Relaxed structures: Pm-3m CsCl(110) on I4/mmm Sm2O2Te(103)

3 cells of CsCl(110) on 2 of Sm2O2Te(103), with [001] along [010]; the film is strained by +0.4% and −2.5% in the plane and +0.7% along its normal. The learned potential PET-MAD placed the film on the substrate, for up to three pairs of terminations. DFT then relaxed up to 6 Å on each side of the interface, with the rest of the substrate held and the rest of the film rigid, and the same atoms of each slab alone.

The interface (21 Cl, 21 Cs, 28 O, 28 Sm and 14 Te atoms), relaxed in r2SCAN+rVV10:
112
Lattice="3.9914 0 0 0 17.437 0 0 0 51.84" pbc="T T F"
O 1.997 3.947 6.593
O 0.002 12.665 6.593
Te 1.985 7.798 7.197
Te 3.98 16.517 7.197
Sm 1.995 1.825 7.314
Sm 3.99 4.696 7.289
Sm 3.99 10.543 7.314
Sm 1.994 13.415 7.289
O 0 2.618 7.957
O 1.996 11.336 7.957
O 1.996 1.351 9.425
O 0 10.069 9.425
Sm 3.989 7.877 9.946
Sm 1.993 16.595 9.946
Te 2.002 5.001 9.991
Te 0.006 13.719 9.991
Sm 3.99 2.073 10.149
Sm 1.994 10.791 10.149
O 1.996 8.667 10.74
O 0 17.386 10.74
O 0 7.29 12.091
O 1.996 16.008 12.091
Te 1.996 2.245 12.817
Sm 0 5.093 12.762
Te 0 10.964 12.817
Sm 1.996 13.812 12.762
Sm 1.996 8.116 12.872
Sm 0 16.834 12.872
O 1.996 5.919 13.542
O 0 14.638 13.542
O 0 4.549 14.993
O 1.996 13.267 14.993
Sm 0 2.352 15.663
Te 0 8.223 15.718
Sm 1.996 11.071 15.663
Te 1.996 16.941 15.718
Sm 1.996 5.375 15.774
Sm 0 14.094 15.774
O 1.996 3.178 16.444
O 0 11.897 16.444
O 0 1.808 17.894
O 1.996 10.526 17.894
Te 0 5.482 18.62
Sm 1.996 8.33 18.565
Te 1.996 14.2 18.62
Sm 0 17.048 18.565
Sm 1.996 2.634 18.675
Sm 0 11.353 18.675
O 1.996 0.437 19.345
O 0 9.156 19.345
O 1.983 7.749 20.763
O 0.019 16.525 20.806
Sm 1.967 5.515 21.383
Te 2.035 11.462 21.496
Sm 0.037 14.376 21.475
Te 3.957 2.763 21.578
Sm 3.979 8.573 21.551
Sm 2.018 17.375 21.633
O 3.963 6.358 22.119
O 2.033 15.137 22.287
O 1.943 5.093 23.681
O 0.056 13.765 23.733
Sm 0.089 11.557 24.164
Sm 3.945 6.014 24.289
Te 0.083 0.027 24.411
Te 2.012 8.683 24.394
Sm 2.042 14.538 24.526
Sm 1.908 3.041 24.704
O 2.075 12.257 25.036
O 3.904 3.975 25.286
Cl 1.5 14.483 27.454
Cl 1.669 2.693 27.688
Cs 3.203 11.165 27.778
Cs 3.504 17.305 27.939
Cs 3.458 5.589 28.037
Cl 1.339 8.383 28.229
Cl 1.388 11.488 30.726
Cs 3.426 14.314 30.66
Cs 3.474 2.649 30.784
Cl 1.458 17.202 30.814
Cl 1.448 5.49 30.851
Cs 3.382 8.511 30.894
Cl 1.431 2.679 33.702
Cs 3.427 5.585 33.702
Cl 1.431 8.491 33.702
Cs 3.427 11.397 33.702
Cl 1.431 14.303 33.702
Cs 3.427 17.209 33.702
Cs 3.427 2.679 36.616
Cl 1.431 5.585 36.616
Cs 3.427 8.491 36.616
Cl 1.431 11.397 36.616
Cs 3.427 14.303 36.616
Cl 1.431 17.209 36.616
Cl 1.431 2.679 39.53
Cs 3.427 5.585 39.53
Cl 1.431 8.491 39.53
Cs 3.427 11.397 39.53
Cl 1.431 14.303 39.53
Cs 3.427 17.209 39.53
Cs 3.434 2.685 42.458
Cl 1.428 5.585 42.482
Cs 3.434 8.497 42.458
Cl 1.428 11.398 42.482
Cs 3.434 14.309 42.458
Cl 1.428 17.21 42.482
Cl 1.431 2.675 45.342
Cl 1.431 8.487 45.342
Cl 1.431 14.299 45.342
Cs 3.43 5.584 45.364
Cs 3.43 11.396 45.364
Cs 3.43 17.209 45.364

The strained slab of Pm-3m CsCl(110) alone (21 Cl and 21 Cs atoms), relaxed in r2SCAN+rVV10:
42
Lattice="3.9914 0 0 0 17.437 0 0 0 30.72" pbc="T T F"
Cl 1.481 2.776 6.631
Cs 3.475 5.69 6.612
Cl 1.477 8.596 6.633
Cs 3.478 11.5 6.611
Cl 1.472 14.407 6.633
Cs 3.478 17.316 6.607
Cs 3.476 2.779 9.519
Cl 1.482 5.683 9.488
Cs 3.472 8.591 9.517
Cl 1.476 11.495 9.501
Cs 3.469 14.406 9.514
Cl 1.478 17.31 9.498
Cl 1.475 2.781 12.451
Cs 3.471 5.687 12.451
Cl 1.475 8.594 12.451
Cs 3.471 11.5 12.451
Cl 1.475 14.406 12.451
Cs 3.471 17.312 12.451
Cs 3.471 2.781 15.365
Cl 1.475 5.687 15.365
Cs 3.471 8.594 15.365
Cl 1.475 11.5 15.365
Cs 3.471 14.406 15.365
Cl 1.475 17.312 15.365
Cl 1.475 2.781 18.279
Cs 3.471 5.687 18.279
Cl 1.475 8.594 18.279
Cs 3.471 11.5 18.279
Cl 1.475 14.406 18.279
Cs 3.471 17.312 18.279
Cs 3.478 2.787 21.207
Cl 1.472 5.688 21.231
Cs 3.478 8.6 21.207
Cl 1.472 11.5 21.231
Cs 3.478 14.412 21.207
Cl 1.472 17.313 21.231
Cl 1.475 2.777 24.09
Cs 3.474 5.687 24.113
Cl 1.475 8.589 24.09
Cs 3.474 11.499 24.113
Cl 1.475 14.402 24.09
Cs 3.474 17.311 24.113
